Relaxed structures from a DFT study of gaseous Al(O2CH)2; name: bis(formato)aluminium

They can include metastable forms and fragments. An ion may have rearranged or come apart. Learned potentials proposed many of the starting structures.

The neutral form of Al(O2CH)2 (1 Al, 2 C, 2 H and 4 O atoms, doublet), relaxed in ωB97X-D3(BJ):
9
pbc="F F F"
Al 0.641 0.265 0.697
O -0.085 1.408 -0.647
C 0.872 1.082 -1.422
O 1.712 0.25 -1.002
H 0.952 1.527 -2.419
O -1.095 0.005 1.673
C -1.065 -1.161 1.212
O -0.089 -1.481 0.458
H -1.842 -1.895 1.45

The cation of Al(O2CH)2 (1 Al, 2 C, 2 H and 4 O atoms, charge +1, singlet), relaxed in ωB97X-D3(BJ):
9
pbc="F F F"
Al 0 0 0
O 1.126 1.078 -0.95
C 1.998 0.815 -0.05
O 1.598 0.032 0.88
H 3.007 1.228 -0.074
O -1.029 -1.407 -0.541
C -1.997 -0.815 0.05
O -1.695 0.296 0.61
H -3.007 -1.227 0.075

The anion of Al(O2CH)2 (1 Al, 2 C, 2 H and 4 O atoms, charge -1, singlet), relaxed in ωB97X-D3(BJ):
9
pbc="F F F"
Al 1.398 0.167 1.156
O 0.83 0.157 -0.629
C 0.817 1.08 -1.537
O 0.693 2.28 -1.369
H 0.924 0.672 -2.564
O -2.075 -1.755 1.756
C -1.198 -1.101 1.224
O -0.067 -0.764 1.776
H -1.322 -0.737 0.187
